Relaxed structures: I4/mmm In(101) on Pm-3m ScAl3(111)

3 cells of In(101) on 1 of ScAl3(111), with [13-1] along [10-1]; the film is strained by +0.7% and +0.1% in the plane and −0.5% along its normal. The learned potential PET-MAD placed the film on the substrate, for up to three pairs of terminations. DFT then relaxed up to 6 Å on each side of the interface, with the rest of the substrate held and the rest of the film rigid, and the same atoms of each slab alone.

The interface (Al15In15Sc5), relaxed in r2SCAN+rVV10:
35
Lattice="5.7692 0 0 -2.8846 4.9963 0 0 0 35.84" pbc="T T F"
Al 1.458 0.847 6.595
Al 4.307 0.847 6.597
Al 2.882 3.308 6.596
Sc -0.005 3.335 6.682
Al 2.882 0.013 8.996
Al 1.451 2.494 8.998
Al 4.314 2.494 8.997
Sc 5.766 0.001 9.06
Al 0 1.665 11.377
Sc 2.885 1.665 11.377
Al -1.442 4.164 11.377
Al 1.442 4.164 11.377
Al 1.426 0.822 13.743
Al 4.33 0.811 13.744
Sc -0.001 3.319 13.739
Al 2.887 3.332 13.742
Al 2.881 0.014 16.07
Al 1.48 2.458 16.066
Al 4.294 2.454 16.067
Sc 2.885 4.969 16.175
In 0.904 1.561 18.707
In 3.821 3.315 18.729
In 0.996 4.879 18.735
In 2.835 1.579 21.282
In -0.021 3.239 21.318
In 2.86 4.913 21.419
In 2.75 1.453 24.401
In -0.135 3.118 24.401
In 2.749 4.784 24.401
In 4.685 1.426 27.012
In 1.801 3.092 27.012
In -1.084 4.757 27.012
In 0.851 1.419 29.708
In 3.736 3.084 29.708
In 0.851 4.75 29.708

The strained slab of I4/mmm In(101) alone (In15), relaxed in r2SCAN+rVV10:
15
Lattice="5.7692 0 0 -2.8846 4.9963 0 0 0 24" pbc="T T F"
In 0.858 1.597 6.537
In 3.742 3.263 6.538
In 0.857 4.928 6.539
In 2.737 1.513 9.312
In -0.148 3.179 9.312
In 2.737 4.845 9.311
In 4.701 1.614 11.989
In 1.817 3.279 11.989
In -1.068 4.945 11.989
In 0.868 1.588 14.6
In 3.752 3.253 14.6
In 0.868 4.919 14.6
In 2.803 1.58 17.296
In -0.082 3.246 17.296
In 2.803 4.911 17.296
